Relaxed structures: R-3m RbSmO2(0001) on P63/mmc MoTe2(0001)

2 cells of RbSmO2(0001) on 2 of MoTe2(0001), with [11-20] along [11-20]; the film is strained by −0.7% and −0.7% in the plane and +0.4% along its normal. The learned potential PET-MAD placed the film on the substrate, for up to three pairs of terminations. DFT then relaxed up to 6 Å on each side of the interface, with the rest of the substrate held and the rest of the film rigid, and the same atoms of each slab alone.

The interface (8 Mo, 12 O, 6 Rb, 6 Sm and 16 Te atoms), relaxed in r2SCAN+rVV10:
48
Lattice="3.5458 0 0 0 6.1415 0 0 0 60.48" pbc="T T F"
Te 1.768 1.024 6.676
Te 3.541 4.094 6.676
Mo 3.539 2.048 8.465
Mo 1.766 5.119 8.465
Te 1.767 1.024 10.259
Te 3.54 4.094 10.259
Te 0 2.047 13.737
Te 1.773 5.118 13.737
Mo 1.773 1.024 15.532
Mo 0 4.094 15.532
Te 0 2.047 17.327
Te 1.773 5.118 17.327
Te 1.773 1.024 20.856
Te 0 4.094 20.856
Mo 0 2.047 22.652
Mo 1.773 5.118 22.652
Te 1.773 1.024 24.447
Te 0 4.094 24.447
Te 0.016 2.03 27.932
Te 1.79 5.102 27.94
Mo 1.789 1.016 29.734
Mo 0.017 4.068 29.734
Te 0.017 2.026 31.529
Te 1.791 5.104 31.513
Rb 0.051 4.076 34.905
O 1.828 2.99 36.727
O 0.056 5.893 36.859
Sm 0.056 1.855 37.835
Sm 1.828 4.947 38.023
O 1.828 0.898 39.095
O 0.055 3.873 39.17
Rb 1.829 2.891 41.196
Rb 0.056 5.961 41.196
O 0.056 1.867 43.273
O 1.829 4.938 43.273
Sm 1.829 0.844 44.46
Sm 0.056 3.914 44.46
O 1.829 2.891 45.647
O 0.057 5.962 45.647
Rb 0.056 1.867 47.724
Rb 1.829 4.938 47.724
O 1.826 0.799 49.813
O 0.052 3.941 49.762
Sm 1.826 2.872 50.858
Sm 0.051 5.976 50.998
O 0.055 1.918 51.959
O 1.828 4.856 52.075
Rb 0.055 3.769 53.89

The strained slab of R-3m RbSmO2(0001) alone (12 O, 6 Rb and 6 Sm atoms), relaxed in r2SCAN+rVV10:
24
Lattice="3.5458 0 0 0 6.1415 0 0 0 32" pbc="T T F"
Rb 0.066 4.07 6.503
O 1.838 2.987 8.235
O 0.065 5.886 8.379
Sm 0.065 1.845 9.381
Sm 1.838 4.942 9.569
O 1.838 0.894 10.624
O 0.065 3.862 10.699
Rb 1.839 2.885 12.737
Rb 0.067 5.956 12.737
O 0.066 1.862 14.814
O 1.839 4.933 14.814
Sm 1.839 0.838 16.001
Sm 0.066 3.909 16.001
O 1.839 2.886 17.188
O 0.067 5.957 17.188
Rb 0.067 1.862 19.265
Rb 1.839 4.933 19.265
O 0.062 3.936 21.303
O 1.836 0.794 21.354
Sm 1.836 2.866 22.399
Sm 0.061 5.971 22.538
O 0.065 1.913 23.5
O 1.838 4.851 23.616
Rb 0.065 3.764 25.431
